Relaxed surfaces of Fe3SnGe2 (P6/mmm)

Miller indices refer to the conventional cell with roughly a = 5.2 Å, c = 4.0 Å. A slab's termination, or an adsorbate's site, needn't be the most stable one. Unless it was free, the lattice is the bulk crystal's, which may come from another functional.

A (0001) slab (12 Fe, 8 Ge and 4 Sn atoms, net moment 0.2 μB), relaxed in r2SCAN with the first 12 atoms held:
24
Lattice="5.2033 0 0 -2.6016 4.5062 0 0 0 28.3191" pbc="T T F"
Ge 2.602 1.502 5.811
Ge 0 3.004 5.811
Sn 0 0 7.671
Fe 2.602 0 7.91
Fe -1.301 2.253 7.91
Fe 1.301 2.253 7.91
Ge 2.602 1.502 9.901
Ge 0 3.004 9.901
Sn 0 0 11.907
Fe 2.602 0 11.907
Fe -1.301 2.253 11.907
Fe 1.301 2.253 11.907
Ge 2.602 1.502 13.913
Ge 0 3.004 13.913
Fe 2.602 0 15.919
Fe -1.301 2.253 15.919
Fe 1.301 2.253 15.919
Sn 0 0 15.971
Ge 2.602 1.502 17.931
Ge 0 3.004 17.931
Fe 2.602 0 19.873
Fe -1.301 2.253 19.873
Fe 1.301 2.253 19.873
Sn 0 0 20.478

A (0001) slab with H added as an adsorbate (36 Fe, 24 Ge, 1 H and 12 Sn atoms, net moment 1.1 μB), relaxed in r2SCAN with the first 36 atoms held:
73
Lattice="0 9.0123 0 -7.8049 4.5062 0 0 0 28.3191" pbc="T T F"
Ge -2.602 1.502 5.811
Ge -5.203 3.004 5.811
Ge 0 3.004 5.811
Ge -5.203 6.008 5.811
Ge 0 6.008 5.811
Ge -2.602 7.51 5.811
Sn 0 0 7.671
Sn -2.602 4.506 7.671
Sn -5.203 9.012 7.671
Fe -3.902 2.253 7.91
Fe -1.301 2.253 7.91
Fe -5.203 4.506 7.91
Fe 0 4.506 7.91
Fe -6.504 6.759 7.91
Fe -3.902 6.759 7.91
Fe -1.301 6.759 7.91
Fe -2.602 9.012 7.91
Fe -6.504 11.265 7.91
Ge -2.602 1.502 9.901
Ge -5.203 3.004 9.901
Ge 0 3.004 9.901
Ge -5.203 6.008 9.901
Ge 0 6.008 9.901
Ge -2.602 7.51 9.901
Sn 0 0 11.907
Fe -3.902 2.253 11.907
Fe -1.301 2.253 11.907
Fe -5.203 4.506 11.907
Sn -2.602 4.506 11.907
Fe 0 4.506 11.907
Fe -6.504 6.759 11.907
Fe -3.902 6.759 11.907
Fe -1.301 6.759 11.907
Sn -5.203 9.012 11.907
Fe -2.602 9.012 11.907
Fe -6.504 11.265 11.907
Ge -2.602 1.502 13.914
Ge -0.001 3.004 13.916
Ge -5.203 6.008 13.911
Ge 0 6.008 13.914
Ge -2.601 7.511 13.916
Ge -5.203 12.016 13.916
Fe -3.902 2.257 15.923
Fe -1.298 2.251 15.924
Fe -5.203 4.508 15.911
Fe -6.503 6.758 15.911
Fe -3.904 6.758 15.911
Fe -1.304 6.757 15.924
Fe -7.802 9.01 15.923
Fe -2.605 9.01 15.924
Fe -6.505 11.269 15.924
Sn -2.6 4.505 15.964
Sn -5.203 9.014 15.964
Sn -0.002 9.011 15.964
Ge -2.602 1.502 17.932
Ge -5.203 3.035 17.939
Ge -5.203 6.008 17.917
Ge 0 6.008 17.932
Ge -7.779 7.495 17.939
Ge -2.629 7.495 17.939
Fe -1.294 2.245 19.863
Fe -3.9 2.263 19.863
Fe -5.204 4.507 19.906
Fe -6.504 6.759 19.906
Fe -3.903 6.759 19.906
Fe -1.309 6.751 19.863
Fe -7.795 9.01 19.863
Fe -2.613 9.01 19.863
Fe -6.508 11.276 19.863
Sn -2.575 4.49 20.453
Sn -5.204 9.043 20.453
Sn -0.028 8.996 20.452
H -5.204 6.008 20.86

A (0001) slab with O added as an adsorbate (36 Fe, 24 Ge, 1 O and 12 Sn atoms, net moment 1.4 μB), relaxed in r2SCAN with the first 36 atoms held:
73
Lattice="0 9.0123 0 -7.8049 4.5062 0 0 0 28.3191" pbc="T T F"
Ge -2.602 1.502 5.811
Ge -5.203 3.004 5.811
Ge 0 3.004 5.811
Ge -5.203 6.008 5.811
Ge 0 6.008 5.811
Ge -2.602 7.51 5.811
Sn 0 0 7.671
Sn -2.602 4.506 7.671
Sn -5.203 9.012 7.671
Fe -3.902 2.253 7.91
Fe -1.301 2.253 7.91
Fe -5.203 4.506 7.91
Fe 0 4.506 7.91
Fe -6.504 6.759 7.91
Fe -3.902 6.759 7.91
Fe -1.301 6.759 7.91
Fe -2.602 9.012 7.91
Fe -6.504 11.265 7.91
Ge -2.602 1.502 9.901
Ge -5.203 3.004 9.901
Ge 0 3.004 9.901
Ge -5.203 6.008 9.901
Ge 0 6.008 9.901
Ge -2.602 7.51 9.901
Sn 0 0 11.907
Fe -3.902 2.253 11.907
Fe -1.301 2.253 11.907
Fe -5.203 4.506 11.907
Sn -2.602 4.506 11.907
Fe 0 4.506 11.907
Fe -6.504 6.759 11.907
Fe -3.902 6.759 11.907
Fe -1.301 6.759 11.907
Sn -5.203 9.012 11.907
Fe -2.602 9.012 11.907
Fe -6.504 11.265 11.907
Ge -2.602 1.502 13.906
Ge -5.204 3.004 13.919
Ge 0.001 3.004 13.919
Ge -5.203 6.008 13.912
Ge 0 6.008 13.912
Ge -2.602 7.51 13.919
Fe -3.898 2.251 15.909
Fe -1.305 2.251 15.909
Fe -5.197 4.507 15.926
Fe -0.006 4.507 15.926
Fe -6.507 6.754 15.926
Fe -3.906 6.764 15.926
Fe -1.298 6.764 15.926
Fe -2.602 9.017 15.909
Fe -6.501 11.26 15.926
Sn -7.803 4.505 15.963
Sn -2.602 4.509 15.963
Sn -5.205 9.011 15.963
Ge -2.602 1.502 17.915
Ge -5.203 6.008 17.926
Ge 0 6.008 17.926
Ge -5.171 2.985 17.953
Ge -0.032 2.985 17.953
Ge -2.602 7.548 17.953
Fe -3.904 2.254 19.927
Fe -1.3 2.254 19.927
Fe -5.165 4.521 19.862
Fe -0.038 4.521 19.862
Fe -6.51 6.719 19.862
Fe -3.934 6.785 19.862
Fe -1.269 6.785 19.862
Fe -2.602 9.011 19.927
Fe -6.498 11.225 19.862
Sn -7.726 4.461 20.456
Sn -2.602 4.597 20.456
Sn -5.282 8.967 20.456
O -2.602 1.502 21.101

A (0001) slab (36 Fe, 24 Ge and 12 Sn atoms, net moment 1.4 μB), relaxed in r2SCAN with the first 36 atoms held:
72
Lattice="0 9.0123 0 -7.8049 4.5062 0 0 0 28.3191" pbc="T T F"
Ge -2.602 1.502 5.811
Ge -5.203 3.004 5.811
Ge 0 3.004 5.811
Ge -5.203 6.008 5.811
Ge 0 6.008 5.811
Ge -2.602 7.51 5.811
Sn 0 0 7.671
Sn -2.602 4.506 7.671
Sn -5.203 9.012 7.671
Fe -3.902 2.253 7.91
Fe -1.301 2.253 7.91
Fe -5.203 4.506 7.91
Fe 0 4.506 7.91
Fe -6.504 6.759 7.91
Fe -3.902 6.759 7.91
Fe -1.301 6.759 7.91
Fe -2.602 9.012 7.91
Fe -6.504 11.265 7.91
Ge -2.602 1.502 9.901
Ge -5.203 3.004 9.901
Ge 0 3.004 9.901
Ge -5.203 6.008 9.901
Ge 0 6.008 9.901
Ge -2.602 7.51 9.901
Sn 0 0 11.907
Fe -3.902 2.253 11.907
Fe -1.301 2.253 11.907
Fe -5.203 4.506 11.907
Sn -2.602 4.506 11.907
Fe 0 4.506 11.907
Fe -6.504 6.759 11.907
Fe -3.902 6.759 11.907
Fe -1.301 6.759 11.907
Sn -5.203 9.012 11.907
Fe -2.602 9.012 11.907
Fe -6.504 11.265 11.907
Ge -2.602 1.502 13.918
Ge -5.203 3.004 13.915
Ge 0 3.004 13.915
Ge -5.203 6.008 13.913
Ge 0 6.008 13.913
Ge -2.602 7.511 13.915
Fe -3.905 2.254 15.919
Fe -1.298 2.254 15.919
Fe -5.203 4.506 15.917
Fe 0 4.506 15.917
Fe -6.504 6.759 15.917
Fe -3.903 6.759 15.917
Fe -1.301 6.759 15.917
Fe -2.602 9.01 15.919
Fe -6.504 11.265 15.917
Sn 0 0 15.96
Sn -2.602 4.506 15.96
Sn -5.203 9.012 15.96
Ge -2.602 1.502 17.923
Ge -5.208 3.007 17.928
Ge -5.203 6.008 17.932
Ge 0 6.008 17.932
Ge -7.8 7.513 17.928
Ge -2.602 7.504 17.928
Fe -3.901 2.252 19.861
Fe -1.302 2.252 19.861
Fe -5.203 4.506 19.875
Fe 0 4.506 19.875
Fe -6.504 6.759 19.875
Fe -3.902 6.759 19.875
Fe -1.301 6.759 19.875
Fe -2.602 9.014 19.861
Fe -6.504 11.265 19.875
Sn -0.002 0.001 20.466
Sn -2.602 4.504 20.466
Sn -5.201 9.014 20.466
